Relaxed surfaces of YPCuAsZn (P3m1)

Miller indices refer to the conventional cell with roughly a = 4.0 Å, c = 6.6 Å. A slab's termination, or an adsorbate's site, needn't be the most stable one. Unless it was free, the lattice is the bulk crystal's, which may come from another functional.

A (01-11) slab (5 As, 5 Cu, 5 P, 5 Y and 5 Zn atoms), relaxed in r2SCAN with the first 9 atoms held:
25
Lattice="4.0274 0 0 -2.0137 7.4745 0 0 0 29.4509" pbc="T T F"
P 0 3.695 11.871
Zn 2.014 4.907 12.546
Cu 0 0.002 13.82
As 2.014 1.255 14.473
Y 0 3.224 14.749
P 2.014 5.323 14.956
Zn 0 6.534 15.631
Cu 2.014 1.629 16.905
As 0 2.882 17.558
As -0.001 5.526 8.106
Cu 2.013 4.286 8.284
Y 2.012 7.441 8.642
P 2.014 2.031 8.788
Zn -0.001 3.271 9.424
Cu -0.002 5.817 10.605
As 2.012 7.077 11.398
Y 2.013 1.619 11.608
Y 2.014 4.852 17.794
P 0.001 6.933 18.005
Zn 0 0.672 18.644
Cu 0.001 3.548 19.916
Y 0 6.595 20.712
As 2.014 4.645 20.83
Zn 2.014 2.273 21.045
P 0.001 1.074 21.055

A (11-20) slab (6 As, 6 Cu, 6 P, 6 Y and 6 Zn atoms), relaxed in r2SCAN:
30
Lattice="6.6109 0 0 0 6.9757 0 0 0 25.3686" pbc="T T F"
As 4.984 2.266 7.403
P 1.736 4.714 7.653
Y 0.012 6.942 7.837
Zn 2.64 2.542 8.022
Cu 4.074 4.483 7.959
Y 6.554 3.47 9.522
Cu 4.234 1.193 9.562
P 1.697 1.135 9.676
Zn 2.431 5.773 9.665
As 4.961 5.839 9.679
As 4.931 2.328 11.641
Zn 2.454 2.328 11.692
P 1.699 4.643 11.693
Cu 4.137 4.661 11.696
Y 6.558 0.002 11.753
Y 6.558 3.489 13.616
P 1.699 1.155 13.676
Cu 4.137 1.173 13.672
Zn 2.454 5.816 13.676
As 4.931 5.816 13.727
Zn 2.431 2.285 15.704
As 4.961 2.351 15.69
P 1.697 4.622 15.692
Cu 4.234 4.681 15.806
Y 6.554 6.958 15.847
Zn 2.64 6.03 17.347
Cu 4.074 0.995 17.41
Y 0.012 3.454 17.532
P 1.736 1.226 17.716
As 4.984 5.753 17.966

A (0001) slab (2 As, 2 Cu, 2 P, 2 Y and 2 Zn atoms), relaxed in r2SCAN with the first 4 atoms held:
10
Lattice="4.0274 0 0 -2.0137 3.4879 0 0 0 26.8433" pbc="T T F"
P 0 2.325 11.826
Zn 2.014 1.163 12.582
Cu 0 2.325 14.261
As 2.014 1.163 15.064
Cu 0 2.325 8.083
As 2.014 1.163 8.32
Y 0 0 10.019
Y 0 0 16.637
P 0 2.325 18.593
Zn 2.014 1.163 18.888

A (01-12) slab (6 As, 6 Cu, 6 P, 6 Y and 6 Zn atoms), relaxed in r2SCAN with the first 10 atoms held:
30
Lattice="4.0274 0 0 0 9.6106 0 0 0 28.1448" pbc="T T F"
P 2.014 7.093 12.448
Zn 0 8.458 12.699
Y 0 5.039 12.926
Cu 0 1.689 13.08
As 2.014 3.086 13.297
P 0 0.014 14.848
Zn 2.014 1.379 15.098
Y 2.014 7.571 15.325
Cu 2.014 4.221 15.48
As 0 5.617 15.696
P 2.014 2.047 7.673
Zn 0 3.17 8.113
Y 0 0.001 8.173
As 2.014 7.627 8.242
Cu 0 6.515 8.769
P 0 4.587 10.047
Zn 2.014 5.996 10.255
Y 2.014 2.501 10.532
Cu 2.014 8.693 10.555
As 0 0.521 10.899
P 2.014 2.544 17.227
Zn 0 3.895 17.496
Y 0 0.515 17.745
Cu 0 6.813 17.805
As 2.014 8.172 18.16
Zn 2.014 6.107 19.366
P 0 4.985 19.682
Cu 2.014 0.055 20.01
Y 2.014 2.964 20.012
As 0 1.116 20.602
